Relaxed structures: InP/AlAs0.1875P0.125Sb0.6875 on InP(001)

Each layer is strained to the substrate's lattice, and an alloy is one quasirandom cell.

Bulk AlAs0.1875P0.125Sb0.6875, strained in its (001) plane (16 Al, 3 As, 2 P and 11 Sb atoms), relaxed in r2SCAN+rVV10:
32
Lattice="8.3226 0 0 0 8.3226 0 0 0 12.1309" pbc="T T T"
Al 8.292 0 0.554
Al 8.315 4.162 0.579
Al 4.158 4.168 0.821
Al 4.179 8.316 0.788
Sb 1.99 4.171 2.283
Sb 6.322 4.171 2.286
Sb 1.994 8.312 2.286
Sb 6.321 8.311 2.289
Al 1.948 2.103 3.888
Al 6.368 2.082 3.858
Al 1.901 6.217 3.927
Al 6.409 6.238 3.899
Sb 4.18 2.119 5.341
Sb 4.178 6.206 5.337
As 8.298 2.108 5.365
P 8.295 6.21 5.358
Al 8.307 8.273 6.621
Al 8.208 4.205 6.758
Al 4.161 8.322 6.874
Al 4.336 4.166 7.005
Sb 2.032 4.168 8.317
P 6.349 4.171 8.323
Sb 1.99 8.316 8.326
Sb 6.321 8.318 8.333
Al 6.37 2.23 9.768
Al 6.363 6.098 9.777
Al 1.953 2.089 9.907
Al 1.96 6.234 9.918
Sb 4.193 2.103 11.325
As 8.283 2.104 11.329
Sb 4.194 6.22 11.324
As 8.283 6.219 11.33

A superlattice of the two layers (24 Al, 4 As, 24 In, 27 P and 17 Sb atoms), relaxed in r2SCAN:
96
Lattice="8.3226 0 0 0 8.3226 0 0 0 35.8496" pbc="T T T"
In 0.007 4.199 0.621
In 0.002 8.286 0.636
In 4.153 4.169 0.788
In 4.158 8.316 0.803
P 2.035 4.17 2.184
P 6.285 4.17 2.169
P 2.035 8.314 2.191
P 6.286 8.314 2.184
In 6.272 2.084 3.644
In 2.048 2.082 3.651
In 2.056 6.24 3.669
In 6.264 6.238 3.662
P 4.161 2.082 5.09
P 4.162 6.241 5.11
P 8.319 2.082 5.153
P 8.32 6.241 5.159
In 4.16 0.005 6.581
In 8.321 0.001 6.617
In 4.16 4.156 6.583
In 8.321 4.16 6.619
P 2.088 0.002 8.072
P 6.232 0.001 8.072
P 2.088 4.16 8.072
P 6.232 4.16 8.071
In 2.081 2.082 9.546
In 6.239 2.081 9.543
In 2.081 6.241 9.543
In 6.238 6.241 9.541
P 4.161 2.082 11.014
P 8.32 2.082 11.018
P 4.161 6.24 11.013
P 8.32 6.24 11.018
In 4.161 0 12.476
In 8.319 0.001 12.491
In 4.164 4.161 12.484
In 8.317 4.16 12.499
P 2.088 0.002 13.95
P 6.231 0.002 13.958
P 2.088 4.159 13.957
P 6.232 4.159 13.974
In 2.098 2.077 15.427
In 6.221 2.072 15.444
In 2.093 6.244 15.418
In 6.226 6.249 15.435
P 0.006 2.072 16.895
P 0.007 6.249 16.891
P 4.151 6.248 16.947
P 4.151 2.073 16.969
Al 0.001 4.161 18.103
Al 0.02 8.322 18.139
Al 4.154 4.172 18.196
Al 4.141 8.311 18.224
Sb 2.034 4.173 19.748
Sb 6.281 4.172 19.733
Sb 6.282 8.308 19.748
Sb 2.039 8.31 19.829
Al 6.344 2.084 21.309
Al 1.97 2.123 21.372
Al 1.921 6.198 21.414
Al 6.388 6.235 21.353
Sb 4.187 2.125 22.829
As 8.289 2.112 22.806
Sb 4.184 6.2 22.825
P 8.286 6.205 22.804
Al 8.304 8.273 24.067
Al 8.204 4.204 24.209
Al 4.16 8.322 24.345
Al 4.342 4.166 24.485
Sb 2.027 4.167 25.773
P 6.357 4.171 25.781
Sb 1.983 8.316 25.783
Sb 6.326 8.319 25.791
Al 6.371 2.233 27.218
Al 6.366 6.094 27.227
Al 1.951 2.09 27.363
Al 1.957 6.232 27.373
Sb 4.198 2.112 28.775
As 8.278 2.112 28.776
Sb 4.199 6.211 28.771
As 8.278 6.212 28.777
Al 8.275 0.001 30.107
Al 8.314 4.162 30.167
Al 4.203 8.315 30.348
Al 4.162 4.169 30.415
Sb 1.994 8.31 31.787
Sb 1.988 4.174 31.872
Sb 6.329 4.174 31.886
Sb 6.331 8.31 31.873
Al 1.943 2.058 33.42
Al 6.378 2.078 33.455
Al 6.43 6.245 33.5
Al 1.891 6.265 33.465
Sb 4.152 6.251 34.844
As 0.01 2.073 34.918
Sb 4.152 2.073 34.858
P 0.009 6.251 34.918
